Relaxed structures: Fm-3m Pt(100) on P4/mmm CoPt(100)

4 cells of Pt(100) on 3 of CoPt(100), with [011] along [010]; the film is strained by +0.0% and −4.0% in the plane and +2.9% along its normal. The learned potential PET-MAD placed the film on the substrate, for up to three pairs of terminations. DFT then relaxed up to 6 Å on each side of the interface, with the rest of the substrate held and the rest of the film rigid, and the same atoms of each slab alone.

The interface (Co15Pt39), relaxed in r2SCAN+rVV10:
54
Lattice="2.6719 0 0 0 11.1336 0 0 0 38.4" pbc="T T F"
Pt 1.336 1.856 7.299
Pt 1.336 5.567 7.299
Pt 1.336 9.278 7.299
Co 0 0 8.634
Co 0 3.711 8.634
Co 0 7.422 8.634
Pt 1.336 1.856 9.97
Pt 1.336 5.567 9.97
Pt 1.336 9.278 9.97
Co 0 0 11.306
Co 0 3.711 11.306
Co 0 7.422 11.306
Pt 1.336 1.856 12.642
Pt 1.336 5.567 12.642
Pt 1.336 9.278 12.642
Co 0 0 13.978
Co 0 3.711 13.978
Co 0 7.422 13.978
Pt 1.336 1.838 15.305
Pt 1.337 5.585 15.306
Pt 1.337 9.278 15.355
Co 0 3.712 16.559
Co 0.004 7.434 16.635
Co 0.004 11.123 16.634
Pt 1.339 1.898 17.959
Pt 1.339 5.524 17.962
Pt 1.342 9.28 18.095
Co 0.002 0.105 19.16
Co 0.004 3.709 19.184
Co 0.001 7.321 19.157
Pt 1.339 2.158 20.77
Pt 1.339 5.253 20.774
Pt 1.339 7.969 21.167
Pt 1.339 10.569 21.162
Pt 0.003 3.702 22.802
Pt 0.003 1.004 23.039
Pt 0.003 6.402 23.043
Pt 0.003 9.271 23.223
Pt 1.339 2.363 25.029
Pt 1.339 5.04 25.03
Pt 1.339 7.821 25.12
Pt 1.339 10.719 25.12
Pt 0.003 0.919 27.102
Pt 0.003 3.702 27.102
Pt 0.003 6.486 27.102
Pt 0.003 9.269 27.102
Pt 1.338 2.31 29.119
Pt 1.338 5.094 29.119
Pt 1.338 7.877 29.119
Pt 1.338 10.66 29.119
Pt 0.003 0.92 31.087
Pt 0.003 3.704 31.087
Pt 0.003 6.487 31.087
Pt 0.003 9.271 31.087

The strained slab of Fm-3m Pt(100) alone (Pt24), relaxed in r2SCAN+rVV10:
24
Lattice="2.6719 0 0 0 11.1336 0 0 0 23.04" pbc="T T F"
Pt 1.343 2.307 6.519
Pt 1.343 5.091 6.519
Pt 1.344 7.875 6.52
Pt 1.344 10.657 6.52
Pt 0.008 0.915 8.497
Pt 0.008 3.699 8.497
Pt 0.008 6.482 8.497
Pt 0.009 9.266 8.498
Pt 1.345 2.306 10.505
Pt 1.345 5.089 10.505
Pt 1.345 7.872 10.505
Pt 1.345 10.656 10.505
Pt 0.009 0.912 12.524
Pt 0.009 3.696 12.524
Pt 0.009 6.479 12.524
Pt 0.009 9.262 12.524
Pt 1.344 2.304 14.541
Pt 1.344 5.087 14.541
Pt 1.344 7.87 14.541
Pt 1.344 10.654 14.541
Pt 0.009 0.914 16.51
Pt 0.009 3.697 16.51
Pt 0.009 6.481 16.51
Pt 0.009 9.264 16.51

The interface (Co15Pt39), relaxed in r2SCAN+rVV10:
54
Lattice="2.6719 0 0 0 11.1336 0 0 0 38.4" pbc="T T F"
Co 0 0 7.177
Co 0 3.711 7.177
Co 0 7.422 7.177
Pt 1.336 1.856 8.513
Pt 1.336 5.567 8.513
Pt 1.336 9.278 8.513
Co 0 0 9.849
Co 0 3.711 9.849
Co 0 7.422 9.849
Pt 1.336 1.856 11.185
Pt 1.336 5.567 11.185
Pt 1.336 9.278 11.185
Co 0 0 12.521
Co 0 3.711 12.521
Co 0 7.422 12.521
Pt 1.336 1.856 13.857
Pt 1.336 5.567 13.857
Pt 1.336 9.278 13.857
Co 2.671 3.717 15.158
Co 2.671 7.423 15.163
Co 2.671 11.127 15.158
Pt 1.334 1.855 16.499
Pt 1.334 5.577 16.515
Pt 1.333 9.268 16.517
Co 2.669 0.016 17.803
Co 2.67 3.695 17.801
Co 2.67 7.422 17.903
Pt 1.334 1.856 19.167
Pt 1.335 5.475 19.172
Pt 1.335 9.369 19.174
Pt 2.67 0.316 21.023
Pt 2.67 3.369 21.034
Pt 2.671 6.104 21.361
Pt 2.671 8.71 21.358
Pt 1.334 1.838 23.038
Pt 1.335 4.537 23.228
Pt 1.335 10.277 23.223
Pt 1.335 7.409 23.379
Pt 2.67 0.495 25.222
Pt 2.67 3.182 25.223
Pt 2.671 5.963 25.28
Pt 2.671 8.851 25.28
Pt 1.335 1.839 27.272
Pt 1.335 4.623 27.272
Pt 1.335 7.406 27.272
Pt 1.335 10.189 27.272
Pt 2.67 0.447 29.289
Pt 2.67 3.231 29.289
Pt 2.67 6.014 29.289
Pt 2.67 8.797 29.289
Pt 1.335 1.841 31.257
Pt 1.335 4.624 31.257
Pt 1.335 7.408 31.257
Pt 1.335 10.191 31.257
